Relaxed point defects in Te4Al3Ga (P3m1)

Each is one defect in a periodic cell, named by the atoms that it adds and removes. Nearby atoms may have rearranged, and its site needn't be the most stable one. Unless it was free, the lattice is the bulk crystal's, which may come from another functional.

Al in place of one Ga atom (Al22Ga6Te28, charge -2), loosely relaxed in r2SCAN+rVV10:
56
Lattice="8.1608 7.0674 0 -2.0402 10.6011 0 0 0 17.1901" pbc="T T T"
Te -0.002 2.364 0.032
Te 2.026 5.894 0.026
Te 6.116 5.892 0.019
Te -0.003 9.432 0.011
Te 4.062 9.442 0.019
Te 2.037 12.962 0.023
Te 6.111 12.957 0.007
Al 2.033 3.538 1.305
Al -0.028 7.078 1.291
Al 4.064 7.081 1.283
Al 8.151 7.069 1.294
Al 2.017 10.611 1.307
Al 6.099 10.61 1.298
Al 4.07 14.139 1.295
Al 4.061 7.06 3.844
Al 2.029 3.53 3.867
Al -0.018 7.073 3.853
Al 8.142 7.07 3.856
Al 2.02 10.608 3.871
Al 6.102 10.603 3.86
Al 4.061 14.12 3.855
Te -0.011 2.358 5.129
Te 2.03 5.89 5.122
Te 6.107 5.881 5.112
Te -0.017 9.424 5.128
Te 4.072 9.405 5.119
Te 2.032 12.958 5.146
Te 6.119 12.961 5.13
Te 3.992 4.696 8.578
Te 6.075 8.177 8.59
Te 1.839 8.252 8.579
Te 4.061 11.648 8.573
Te -0.082 11.746 8.61
Te -0.054 4.673 8.679
Te 6.023 15.316 8.694
Ga 3.925 7.112 9.783
Ga 1.921 10.637 9.846
Ga 3.987 14 9.807
Ga 2.027 3.421 9.854
Ga -0.1 7.041 9.932
Ga 6.095 10.492 9.911
Al 6.913 6.402 10.464
Al 4.581 6.859 12.147
Al 4.114 14.493 12.215
Al 2.101 3.513 12.337
Al 2.136 10.608 12.327
Al 0.1 0.13 12.412
Al 0.072 7.116 12.397
Al 6.103 10.584 12.4
Te 2.216 8.214 13.452
Te 4.116 11.926 13.509
Te 0.031 4.704 13.566
Te 4.068 4.737 13.646
Te 0.141 11.799 13.677
Te 6.2 15.347 13.667
Te 6.147 8.305 13.773

Al in place of one Te atom (Al22Ga7Te27, charge +1), relaxed in r2SCAN+rVV10:
56
Lattice="8.1608 7.0674 0 -2.0402 10.6011 0 0 0 17.1901" pbc="T T T"
Te 0.002 2.35 0.009
Te 2.037 5.887 0.029
Te 6.125 5.889 0.03
Te 0.001 9.426 0.012
Te 4.087 9.428 0.019
Te 2.038 12.957 0.012
Te 6.121 12.958 0.042
Al 2.029 3.526 1.287
Al -0.005 7.083 1.295
Al 4.073 7.073 1.285
Al 8.159 7.071 1.294
Al 2.031 10.603 1.281
Al 6.124 10.594 1.296
Al 4.059 14.133 1.297
Al 4.071 7.067 3.843
Al 2.031 10.603 3.844
Al 2.026 3.527 3.85
Al 0 7.087 3.856
Al 8.156 7.07 3.861
Al 6.127 10.596 3.861
Al 4.054 14.126 3.86
Te 0.013 2.35 5.147
Te 2.04 5.888 5.106
Te 6.115 5.883 5.111
Te 0.009 9.442 5.141
Te 4.079 9.424 5.103
Te 2.018 12.942 5.135
Te 6.127 12.966 5.101
Te 4.017 4.577 8.534
Te 2.028 8.226 8.535
Te 6.012 8.215 8.547
Te 4.17 11.826 8.517
Te -0.035 4.755 8.56
Te 6.141 15.456 8.557
Al 0.105 11.743 9.174
Ga 2.186 10.61 9.782
Ga 6.105 10.601 9.847
Ga 4.096 14.16 9.839
Ga 1.907 3.711 9.906
Ga 3.98 6.988 9.85
Ga -0.02 7.173 9.858
Ga 7.999 7.194 9.854
Al 4.091 7.009 12.335
Al 0.032 7.061 12.338
Al 2.187 10.541 12.269
Al -2.018 10.617 12.349
Al 6.123 10.581 12.327
Al 4.116 14.107 12.323
Al 2.058 3.49 12.395
Te 0.077 11.713 13.538
Te -0.003 4.692 13.577
Te 4.106 4.667 13.593
Te 2.073 8.219 13.59
Te 6.114 8.229 13.584
Te 4.125 11.776 13.616
Te 6.134 15.318 13.564

Al in place of one Te atom (Al22Ga7Te27, charge +3), relaxed in r2SCAN+rVV10:
56
Lattice="8.1608 7.0674 0 -2.0402 10.6011 0 0 0 17.1901" pbc="T T T"
Te -0.004 2.388 0.069
Te 2.036 5.934 0.102
Te 6.13 5.925 0.069
Te 0.004 9.469 0.096
Te 4.099 9.464 0.066
Te 2.05 12.995 0.064
Te 6.126 12.992 0.105
Al 2.032 3.559 1.322
Al 4.089 7.111 1.331
Al 8.15 7.109 1.332
Al 2.052 10.642 1.314
Al 4.07 14.176 1.338
Al -0.01 7.126 1.354
Al 6.123 10.63 1.353
Al 2.033 3.557 3.881
Al -0.003 7.014 3.937
Al 4.074 7.1 3.897
Al 8.055 7.168 3.902
Al 6.124 10.627 3.928
Al 2.156 10.696 3.888
Al 4.076 14.177 3.904
Te 0.018 9.533 5.109
Te 0.025 2.398 5.209
Te 2.056 5.905 5.178
Te 6.112 5.915 5.194
Te 4.1 9.439 5.204
Te 2.035 13.002 5.179
Te 6.11 12.985 5.196
Al 0.054 10.026 7.827
Te -0.002 4.616 8.489
Te 4.001 4.635 8.479
Te 2.034 8.138 8.535
Te 6.204 8.185 8.524
Te 3.996 11.806 8.472
Te 6.181 15.25 8.532
Ga 1.883 10.662 9.733
Ga -1.968 10.581 9.844
Ga 6.073 10.576 9.793
Ga 0.035 6.948 9.877
Ga 4.215 6.971 9.853
Ga 3.927 14.074 9.871
Ga 2 3.909 10.012
Al 4.071 7.075 12.34
Al 1.971 10.641 12.253
Al 6.11 10.632 12.275
Al 0.006 7.036 12.355
Al -1.961 10.642 12.354
Al 4.071 14.178 12.358
Al 2.024 3.568 12.488
Te 2.029 8.296 13.517
Te 6.132 8.264 13.492
Te 4.031 11.778 13.49
Te 6.13 15.34 13.546
Te -0.069 4.722 13.644
Te 4.088 4.76 13.642
Te 0.019 11.795 13.641

Al in place of one Te atom (Al22Ga7Te27, charge -1), relaxed in r2SCAN+rVV10:
56
Lattice="8.1608 7.0674 0 -2.0402 10.6011 0 0 0 17.1901" pbc="T T T"
Te 0.001 2.349 0.027
Te -0.002 9.422 0.028
Te 2.038 12.955 0.022
Te 2.033 5.887 0.057
Te 6.123 5.886 0.051
Te 4.076 9.43 0.051
Te 6.113 12.95 0.059
Al -0.001 0.003 1.315
Al 2.031 3.52 1.31
Al -0.016 7.08 1.323
Al 4.072 7.07 1.314
Al 2.019 10.609 1.313
Al 6.122 10.589 1.322
Al 4.055 14.129 1.324
Al 0.001 0.002 3.879
Al 2.026 3.526 3.872
Al -0.002 7.077 3.887
Al 4.065 7.061 3.87
Al 2.026 10.602 3.877
Al 6.117 10.59 3.885
Al 4.054 14.122 3.887
Te 2.04 5.878 5.141
Te 6.121 5.887 5.126
Te 4.075 9.413 5.133
Te 6.123 12.955 5.128
Te 0.01 2.349 5.167
Te 0.004 9.435 5.172
Te 2.016 12.946 5.168
Te 4.146 4.742 8.583
Te -0.013 4.768 8.594
Te 2.042 8.157 8.596
Te 6.064 8.268 8.57
Te 4.126 11.732 8.58
Te 6.078 15.275 8.6
Al -0.006 11.766 9.076
Ga 2.073 3.526 9.679
Ga 8.144 7.069 9.723
Ga 2.03 10.569 9.701
Ga -0.02 7.087 9.868
Ga 4.109 7.057 9.875
Ga 6.167 10.59 9.852
Ga 4.083 14.071 9.855
Al 2.054 3.571 12.179
Al 8.093 7.019 12.215
Al 2.086 10.543 12.194
Al -0.009 7.057 12.343
Al 6.12 10.575 12.333
Al 4.089 14.094 12.336
Al 4.096 7.047 12.351
Te -0.01 11.761 13.416
Te 0.007 4.683 13.565
Te 4.077 4.674 13.579
Te 2.032 8.234 13.586
Te 6.122 8.231 13.615
Te 4.061 11.735 13.587
Te 6.102 15.307 13.598

Al in place of one Te atom (Al22Ga7Te27, charge -3), relaxed in r2SCAN+rVV10:
56
Lattice="8.1608 7.0674 0 -2.0402 10.6011 0 0 0 17.1901" pbc="T T T"
Te -0.007 2.349 0.117
Te 2.028 5.862 0.135
Te 6.118 5.891 0.056
Te -0.009 9.437 0.114
Te 4.069 9.416 0.096
Te 2.046 12.969 0.119
Al -0.084 7.051 1.341
Al 2.02 3.494 1.429
Al 4.083 7.056 1.36
Al 8.118 7.054 1.406
Al 2.038 10.619 1.405
Al 6.075 10.634 1.391
Al 4.155 14.13 1.37
Al -0.052 7.011 3.887
Al 4.082 7.012 3.91
Al 6.131 10.506 3.937
Al 4.115 13.985 3.906
Al 2.029 3.431 4.004
Al 2.025 10.58 3.963
Al 6.078 17.617 3.964
Te 2.03 5.842 5.137
Te 6.092 5.793 5.156
Te -0.008 9.338 5.173
Te 4.064 9.363 5.165
Te 6.161 12.874 5.2
Te 0.052 2.248 5.345
Te 2.016 12.876 5.315
Al -0.006 11.906 8.229
Te 0.009 4.771 8.635
Te 4.138 4.788 8.631
Te 2.051 8.214 8.611
Te 6.064 8.307 8.615
Te 4.114 11.8 8.622
Te 6.109 15.336 8.61
Ga -1.8 10.807 9.562
Ga 1.793 10.77 9.556
Ga 2.101 3.325 9.656
Ga 0.001 7.106 9.835
Ga 4.103 7.104 9.882
Ga 6.155 10.642 9.85
Ga 4.116 14.158 9.85
Al 0.022 0.051 12.073
Al 2.066 3.573 12.146
Al 2.024 10.639 12.066
Al 0.013 7.099 12.3
Al 4.1 7.106 12.339
Al 6.132 10.633 12.315
Al 4.103 14.173 12.317
Te 0.019 4.743 13.548
Te 2.032 8.323 13.534
Te 6.166 8.271 13.549
Te 0 11.805 13.458
Te 4.037 11.788 13.512
Te 6.135 15.393 13.525
Te 4.075 4.736 13.572
Te 6.111 12.931 17.155

Al in place of one Te atom (Al22Ga7Te27, charge +2, atomic moments summing to 0.5 μB), relaxed in r2SCAN+rVV10:
56
Lattice="8.1608 7.0674 0 -2.0402 10.6011 0 0 0 17.1901" pbc="T T T"
Te -0.011 2.401 0.09
Te 6.123 5.941 0.097
Te 2.017 5.96 0.149
Te -0.011 9.486 0.098
Te 4.082 9.492 0.105
Te 2.034 13.012 0.095
Te 6.128 13.024 0.162
Al 2.018 3.577 1.357
Al 4.083 7.131 1.361
Al 8.148 7.122 1.364
Al -0.014 7.175 1.414
Al 6.121 10.645 1.38
Al 2.018 10.658 1.355
Al 4.051 14.195 1.373
Al 2.019 3.572 3.913
Al 4.066 7.118 3.919
Al 8.09 7.16 3.937
Al 6.106 10.645 3.944
Al 2.09 10.696 3.926
Al 4.068 14.191 3.933
Al -0.005 7.084 4
Te 0.003 2.409 5.225
Te 2.051 5.92 5.201
Te 6.107 5.934 5.205
Te 4.073 9.463 5.207
Te 2.026 13.015 5.203
Te 6.11 13 5.209
Te 0.004 9.575 5.255
Al -0.051 10.494 7.99
Te 0.026 4.585 8.51
Te 4.043 4.573 8.491
Te 2.048 8.11 8.52
Te 6.068 8.173 8.481
Te 4.102 11.78 8.467
Te 6.182 15.24 8.529
Ga 1.997 10.614 9.638
Ga 0.017 0.107 9.698
Ga 0.036 6.972 9.839
Ga 4.112 6.951 9.821
Ga 6.096 10.53 9.786
Ga 4.04 14.079 9.833
Ga 2.039 3.832 9.992
Al -1.989 10.602 12.208
Al 2.016 10.585 12.155
Al 0.029 6.995 12.312
Al 4.096 6.996 12.303
Al 6.126 10.561 12.265
Al 4.087 14.113 12.314
Al 2.05 3.497 12.462
Te 6.147 8.195 13.479
Te 2.059 8.253 13.469
Te 0.022 11.703 13.544
Te 4.046 11.72 13.466
Te 6.141 15.318 13.472
Te -0.044 4.673 13.605
Te 4.107 4.685 13.629

Te in place of one Ga atom (Al21Ga6Te29, charge +1), relaxed in r2SCAN+rVV10:
56
Lattice="8.1608 7.0674 0 -2.0402 10.6011 0 0 0 17.1901" pbc="T T T"
Te 2.031 5.887 0.026
Te 4.078 9.418 0.006
Te 2.023 12.953 0.006
Te 6.116 12.963 0.007
Al 2.009 3.523 1.275
Al -0.016 7.088 1.269
Al 4.079 7.061 1.271
Al 8.146 7.067 1.258
Al 2.017 10.596 1.265
Al 6.118 10.594 1.259
Al 4.059 14.147 1.258
Al 2.008 3.528 3.838
Al -0.004 7.078 3.827
Al 4.073 7.057 3.832
Al 8.148 7.069 3.822
Al 2.007 10.599 3.826
Al 6.112 10.578 3.819
Al 4.07 14.151 3.819
Te -0.013 2.341 5.118
Te 2.035 5.887 5.093
Te 6.127 5.895 5.106
Te -0.018 9.424 5.11
Te 4.062 9.422 5.074
Te 6.119 12.945 5.053
Te 2.04 12.962 5.076
Te 0.091 4.618 8.607
Te 4.131 4.826 8.568
Te 1.928 8.219 8.6
Te 0.461 11.911 8.607
Te 4.149 11.887 8.601
Te 6.081 14.802 8.615
Te 5.667 8.518 8.661
Te -0.001 0.036 9.38
Ga 2.188 3.635 9.911
Ga 2.246 10.504 9.938
Ga 0.064 6.929 9.969
Ga 3.899 7.054 9.974
Ga 6.149 10.793 9.969
Ga 3.929 14.142 9.994
Al -2.022 10.598 12.153
Al 2.094 3.607 12.387
Al 0.073 7.022 12.434
Al 4.016 7.028 12.437
Al 2.166 10.564 12.405
Al 6.137 10.702 12.428
Al 4.021 14.117 12.456
Te 6.169 8.231 13.443
Te -0.008 11.748 13.418
Te 6.131 15.374 13.482
Te 0.035 4.697 13.72
Te 2.044 8.264 13.732
Te 4.077 4.719 13.766
Te 4.096 11.795 13.759
Te -0.006 2.347 17.168
Te 6.12 5.892 17.168
Te -0.01 9.43 17.169

Te in place of one Ga atom (Al21Ga6Te29, charge -1), loosely relaxed in r2SCAN+rVV10:
56
Lattice="8.1608 7.0674 0 -2.0402 10.6011 0 0 0 17.1901" pbc="T T T"
Te -0.001 2.367 0.011
Te 4.069 9.438 0.008
Te 6.144 12.901 0.015
Al 4.103 14.16 1.206
Al 2.044 3.551 1.258
Al 0.004 7.068 1.252
Al 4.063 7.086 1.28
Al 8.154 7.077 1.275
Al 2.024 10.626 1.267
Al 6.104 10.575 1.314
Al 4.13 14.189 3.743
Al 0.002 0.019 3.837
Al 2.053 3.56 3.816
Al 0.023 7.088 3.806
Al 4.08 7.096 3.846
Al 2.051 10.635 3.818
Al 6.112 10.611 3.869
Te 2.119 13.022 5.008
Te 0.022 2.379 5.095
Te 2.053 5.906 5.098
Te 6.136 5.9 5.084
Te 0.02 9.434 5.077
Te 4.068 9.448 5.12
Te 6.142 13.008 5.068
Te 0.291 11.976 8.073
Te 6.077 8.262 8.476
Te 0.017 4.73 8.599
Te 4.277 11.921 8.604
Te 4.108 4.805 8.658
Te 1.984 8.293 8.705
Te 6.102 15.564 8.784
Ga 2.094 3.406 9.691
Ga 2.052 10.84 9.651
Ga 4.168 7.183 9.836
Ga 6.192 10.482 9.806
Ga -0.062 7.059 9.891
Ga 4.089 14.229 9.949
Te -1.215 10.379 10.682
Al 1.817 10.62 12.133
Al 1.947 3.387 12.198
Al 4.013 7.041 12.292
Al 6.085 10.501 12.281
Al -0.16 7.044 12.363
Al 4.02 14.073 12.421
Al 5.983 17.435 13.021
Te 1.924 8.276 13.449
Te -0.042 4.621 13.52
Te 3.934 4.651 13.517
Te 3.971 11.647 13.486
Te 5.927 8.231 13.75
Te -0.026 11.789 13.77
Te 5.997 15.017 13.967
Te 2.053 5.901 17.162
Te 6.114 5.931 17.17
Te -0.002 9.434 17.183
Te 2.05 12.971 17.165

Te in place of one Ga atom (Al21Ga6Te29, charge -3), loosely relaxed in r2SCAN+rVV10:
56
Lattice="8.1608 7.0674 0 -2.0402 10.6011 0 0 0 17.1901" pbc="T T T"
Te 1.99 5.857 0.034
Te -0.046 9.389 0.049
Te 3.979 9.405 0.021
Te 2.027 12.953 0.019
Te -0.015 2.323 0.065
Te 6.072 5.861 0.054
Te 6.071 12.877 0.053
Al 2.023 3.506 1.325
Al -0.068 7.018 1.321
Al 8.11 7.032 1.336
Al 4.01 7.058 1.316
Al 6.038 10.517 1.315
Al 1.962 10.608 1.319
Al 4.048 14.099 1.336
Al 2.014 3.491 3.879
Al -0.07 7.016 3.881
Al 8.104 7.038 3.895
Al 4.007 7.051 3.875
Al 6.041 10.532 3.858
Al 1.971 10.59 3.855
Al 4.04 14.078 3.892
Te -0.034 2.338 5.124
Te 1.987 5.849 5.14
Te 6.056 5.851 5.122
Te -0.041 9.387 5.118
Te 3.991 9.394 5.139
Te 6.082 12.87 5.141
Te 2.006 12.925 5.169
Te 6.005 8.364 8.092
Te 6.144 15.141 8.099
Te -0.08 11.772 8.508
Te 4.127 4.772 8.598
Te 1.914 8.274 8.599
Te 4.093 11.718 8.615
Te 0.025 4.72 8.723
Ga 4.154 7.286 9.625
Ga 4.277 14.136 9.635
Ga 2.134 3.426 9.75
Ga -0.225 7.193 9.778
Ga 6.152 10.371 9.75
Ga 1.912 10.697 9.781
Te 7.363 6.635 10.925
Al 4.779 7.168 12.041
Al 4.504 14.688 12.049
Al 2.221 3.57 12.21
Al 0.025 7.234 12.283
Al 6.185 10.512 12.275
Al 2.146 10.661 12.251
Al 0.042 0.048 13.236
Te 4.293 4.849 13.333
Te 2.235 8.249 13.328
Te 4.208 11.952 13.306
Te 0.114 4.763 13.377
Te 0.249 11.934 13.735
Te 6.315 15.189 14.044
Te 6.077 8.481 14.067

Te in place of one Ga atom (Al21Ga6Te29, charge -2, atomic moments summing to 0.6 μB), loosely relaxed in r2SCAN+rVV10:
56
Lattice="8.1608 7.0674 0 -2.0402 10.6011 0 0 0 17.1901" pbc="T T T"
Te 0.002 2.326 0.019
Te 6.083 5.868 0.018
Te -0.032 9.397 0.034
Te 3.992 9.406 0.005
Te 2.022 12.949 0.013
Te 6.077 12.906 0.015
Al 2.019 3.522 1.305
Al -0.046 7.019 1.286
Al 4.008 7.045 1.275
Al 8.115 7.041 1.301
Al 6.064 10.533 1.26
Al 1.983 10.605 1.314
Al 4.045 14.11 1.304
Al -0.049 7.011 3.846
Al 4.009 7.019 3.836
Al 6.073 10.528 3.803
Al 2.01 3.503 3.868
Al 8.111 7.035 3.855
Al 1.988 10.59 3.866
Al 4.032 14.076 3.859
Te -0.035 2.323 5.108
Te 1.996 5.851 5.14
Te 6.071 5.851 5.098
Te -0.04 9.378 5.098
Te 4.043 9.371 5.098
Te 6.087 12.865 5.082
Te 2.006 12.928 5.161
Te 6.151 15.093 8.115
Te 6.096 8.302 8.406
Te 4.141 4.769 8.632
Te 1.944 8.285 8.567
Te 4.111 11.695 8.588
Te -0.04 11.755 8.569
Te 0.067 4.7 8.698
Ga 4.049 7.225 9.742
Ga 4.29 14.124 9.654
Ga 2.149 3.42 9.8
Ga -0.172 7.17 9.759
Ga 6.172 10.511 9.835
Ga 1.967 10.675 9.806
Te 7.283 6.607 10.813
Al 4.674 7.138 12.136
Al 4.363 14.453 12.122
Al 2.201 3.613 12.253
Al 0.052 7.248 12.258
Al 2.142 10.641 12.271
Al 6.187 10.62 12.336
Al 0.004 0.154 13.106
Te 0.112 4.82 13.442
Te 4.27 4.834 13.435
Te 2.202 8.26 13.405
Te 4.158 11.957 13.422
Te 0.216 11.934 13.708
Te 6.261 15.271 13.9
Te 6.058 8.529 14.038
Te 1.998 5.853 17.17

Te in place of one Al atom (Al20Ga7Te29, charge +1), relaxed in r2SCAN+rVV10:
56
Lattice="8.1608 7.0674 0 -2.0402 10.6011 0 0 0 17.1901" pbc="T T T"
Te 6.049 5.848 0.044
Te 2.037 5.894 0.036
Te 0.074 9.376 0.03
Te 4.093 9.473 0.01
Te 2.034 12.976 0.017
Te 0.003 2.472 0.074
Te 6.113 12.983 0.096
Al 0.001 0.058 0.922
Al 4.022 7.137 1.287
Al 2.065 10.647 1.31
Al 2.103 3.574 1.388
Al 0.002 7.017 1.394
Al 6.057 10.64 1.403
Al 4.05 14.083 1.39
Te 6.133 16.385 3.24
Al 4.01 7.108 3.841
Al 1.976 3.451 3.945
Al 2.078 10.601 3.877
Al 0.075 6.891 3.972
Al 6.173 10.55 3.956
Al 3.976 13.971 3.962
Te -0.01 2.208 5.029
Te 6.054 5.841 5.101
Te 2.152 5.801 5.221
Te 0.06 9.328 5.162
Te 4.069 9.401 5.179
Te 1.967 12.866 5.245
Te 6.112 12.918 5.208
Te -0.001 4.731 8.568
Te 4.112 4.737 8.577
Te 2.002 8.276 8.567
Te 6.133 8.264 8.559
Te -0.012 11.784 8.585
Te 4.077 11.79 8.604
Te 6.118 15.326 8.589
Ga 2.051 3.554 9.814
Ga 4.097 7.106 9.811
Ga 6.142 10.61 9.843
Ga -0.001 0.008 9.853
Ga 0.002 7.07 9.852
Ga 2.039 10.62 9.856
Ga 4.104 14.145 9.86
Al 0.004 0.005 12.33
Al 2.055 3.547 12.303
Al 0.015 7.076 12.33
Al 4.075 7.082 12.301
Al 2.051 10.601 12.333
Al 6.128 10.604 12.32
Al 4.094 14.142 12.335
Te 0 4.714 13.57
Te 4.079 4.727 13.564
Te 2.044 8.25 13.591
Te 6.108 8.249 13.575
Te 0 11.796 13.571
Te 4.083 11.786 13.585
Te 6.127 15.32 13.59

Te in place of one Al atom (Al20Ga7Te29, charge -1), loosely relaxed in r2SCAN+rVV10:
56
Lattice="8.1608 7.0674 0 -2.0402 10.6011 0 0 0 17.1901" pbc="T T T"
Te 2.201 5.828 0.051
Te 4.156 9.417 0.064
Te 6.108 13 0.073
Te 6.268 5.983 0.178
Al 0.096 7.227 1.052
Al 1.911 10.493 1.055
Al 1.943 3.422 1.178
Al 6.281 10.564 1.182
Al 4.023 14.155 1.29
Al 4.124 7.097 1.364
Te 6.253 16.757 2.126
Al -0.083 7.177 3.627
Al 1.912 3.477 3.745
Al 1.841 10.578 3.654
Al 6.059 10.617 3.732
Al 3.955 14.204 3.837
Al 3.977 7.055 3.912
Al 7.854 7.001 4.486
Te 6.084 13.02 4.943
Te 1.87 5.866 5.004
Te 3.96 9.502 4.983
Te 1.916 12.892 5.002
Te -0.127 2.436 5.206
Te -0.025 9.387 5.201
Te 5.785 5.77 5.452
Te 0.023 4.705 8.647
Te 2.075 8.226 8.609
Te 6.16 8.25 8.625
Te 0.021 11.761 8.639
Te 4.116 11.761 8.617
Te 6.142 15.295 8.632
Te 4.057 4.65 8.658
Ga 2.04 3.5 9.944
Ga 4.136 7.034 9.856
Ga 0.048 7.064 9.902
Ga -2.003 10.582 9.905
Ga 2.088 10.578 9.891
Ga 6.159 10.596 9.919
Ga 4.111 14.105 9.893
Al 4.158 7.039 12.317
Al 2.069 3.523 12.418
Al 0.064 7.054 12.376
Al -1.993 10.59 12.384
Al 2.098 10.577 12.37
Al 6.171 10.591 12.402
Al 4.126 14.105 12.366
Te 4.137 4.704 13.621
Te 2.137 8.207 13.584
Te 6.155 8.219 13.63
Te 0.049 11.76 13.632
Te 4.114 11.762 13.646
Te 6.151 15.291 13.612
Te 0.029 4.722 13.665
Te 0.279 9.276 16.626
Te 0.019 2.361 17.025
Te 2.05 12.944 17.172

Te in place of one Al atom (Al20Ga7Te29, charge -3), loosely relaxed in r2SCAN+rVV10:
56
Lattice="8.1608 7.0674 0 -2.0402 10.6011 0 0 0 17.1901" pbc="T T T"
Te 1.977 5.92 0.099
Te 4.133 9.465 0.117
Te 2.027 12.938 0.061
Te 6.114 13.078 0.13
Al 1.878 3.461 1.126
Al 4.232 6.946 1.095
Al 1.848 10.504 1.119
Al 6.311 10.595 1.143
Al 4.018 14.436 1.138
Al -0.044 7.455 1.177
Te 6.068 16.748 2.234
Al 1.99 3.472 3.696
Al 4.217 6.957 3.707
Al 0.023 7.32 3.718
Al 1.881 10.55 3.713
Al 6.205 10.607 3.689
Al 4.139 14.429 3.668
Al 6.126 17.492 4.583
Te 4.096 9.427 4.837
Te 2.056 5.877 4.907
Te 2.065 12.95 4.886
Te 6.147 13.049 4.859
Te -0.002 2.42 5.196
Te 5.923 5.804 5.497
Te 0.224 9.348 5.494
Te -0.02 4.701 8.618
Te 4.035 4.633 8.654
Te 2.089 8.178 8.675
Te 6.128 8.223 8.67
Te 0.003 11.734 8.668
Te 4.075 11.741 8.659
Te 6.11 15.269 8.699
Ga 1.992 3.494 9.929
Ga 0.033 7.027 9.942
Ga 4.128 6.977 9.939
Ga 2.061 10.54 9.942
Ga 6.14 10.587 9.936
Ga -2.026 10.573 9.951
Ga 4.055 14.091 9.951
Al 2.004 3.512 12.392
Al 0.032 7.024 12.418
Al 4.103 6.987 12.4
Al 2.053 10.543 12.425
Al -2.035 10.577 12.431
Al 6.136 10.588 12.418
Al 4.049 14.106 12.431
Te 0.004 11.759 13.648
Te 6.118 15.269 13.642
Te 4.026 4.647 13.686
Te -0.016 4.693 13.705
Te 2.087 8.183 13.666
Te 6.109 8.228 13.651
Te 4.075 11.743 13.678
Te 5.886 5.801 16.632
Te 0.223 9.384 16.634
Te -0.018 2.299 16.995

Te in place of one Al atom (Al20Ga7Te29, charge -2, atomic moments summing to 0.6 μB), loosely relaxed in r2SCAN+rVV10:
56
Lattice="8.1608 7.0674 0 -2.0402 10.6011 0 0 0 17.1901" pbc="T T T"
Te 2.026 5.874 0.099
Te 4.111 9.448 0.112
Te 2.01 12.925 0.06
Te 6.081 13.036 0.116
Al -0.015 7.349 1.111
Al 1.839 10.486 1.114
Al 1.872 3.43 1.154
Al 4.152 7.011 1.217
Al 6.275 10.57 1.165
Al 4.002 14.312 1.228
Te 6.162 16.769 2.109
Al 1.915 3.48 3.72
Al -0.072 7.29 3.673
Al 1.837 10.551 3.707
Al 6.122 10.606 3.711
Al 4.09 7.014 3.796
Al 3.99 14.294 3.768
Al 5.986 17.533 4.491
Te 1.947 5.885 4.93
Te 4.019 9.465 4.916
Te 6.09 13.035 4.888
Te 1.956 12.926 4.952
Te -0.082 2.415 5.199
Te 5.852 5.799 5.45
Te 0.086 9.369 5.389
Te 0.034 4.701 8.637
Te 2.11 8.202 8.646
Te 6.171 8.239 8.648
Te 4.124 11.749 8.638
Te 4.076 4.647 8.657
Te 0.04 11.754 8.663
Te 6.15 15.284 8.67
Ga 2.051 3.503 9.945
Ga 0.067 7.047 9.924
Ga 4.163 7.008 9.904
Ga -1.989 10.58 9.932
Ga 2.103 10.56 9.922
Ga 6.177 10.592 9.931
Ga 4.11 14.095 9.923
Al 2.056 3.516 12.413
Al 0.075 7.04 12.396
Al 4.157 7.018 12.362
Al -1.987 10.584 12.41
Al 2.104 10.561 12.402
Al 6.176 10.592 12.413
Al 4.115 14.1 12.396
Te 4.107 4.673 13.644
Te 2.136 8.196 13.629
Te 6.157 8.225 13.641
Te 0.055 11.76 13.645
Te 6.159 15.277 13.624
Te 0.027 4.713 13.688
Te 4.12 11.755 13.671
Te 0.243 9.325 16.614
Te 5.982 5.863 16.921
Te -0.032 2.328 16.997
